Relaxed structures from a DFT study of gaseous Si(NHMe); name: (methylamido)silicon

They can include metastable forms and fragments. An ion may have rearranged or come apart. Learned potentials proposed many of the starting structures.

The neutral form of Si(NHMe) (1 C, 4 H, 1 N and 1 Si atoms, doublet), relaxed in ωB97X-D3(BJ):
7
pbc="F F F"
Si 0.142 0.182 2.228
C 0.208 0.17 -0.613
N -0.339 -0.284 0.663
H 0.624 -0.664 -1.187
H 1.009 0.886 -0.418
H -0.556 0.664 -1.221
H -1.089 -0.954 0.548

The cation of Si(NHMe) (1 C, 4 H, 1 N and 1 Si atoms, charge +1, singlet), relaxed in ωB97X-D3(BJ):
7
pbc="F F F"
Si 0.219 0.231 2.136
C 0.203 0.172 -0.616
N -0.344 -0.298 0.688
H 0.605 -0.679 -1.165
H 1.006 0.893 -0.445
H -0.589 0.655 -1.185
H -1.099 -0.974 0.588

The anion of Si(NHMe) (1 C, 4 H, 1 N and 1 Si atoms, charge -1, triplet), relaxed in ωB97X-D3(BJ):
7
pbc="F F F"
Si 0.445 -0.094 2.216
C 0.162 0.18 -0.605
N -0.486 -0.078 0.663
H 0.783 -0.659 -0.97
H 0.831 1.039 -0.492
H -0.563 0.428 -1.395
H -1.173 -0.816 0.582
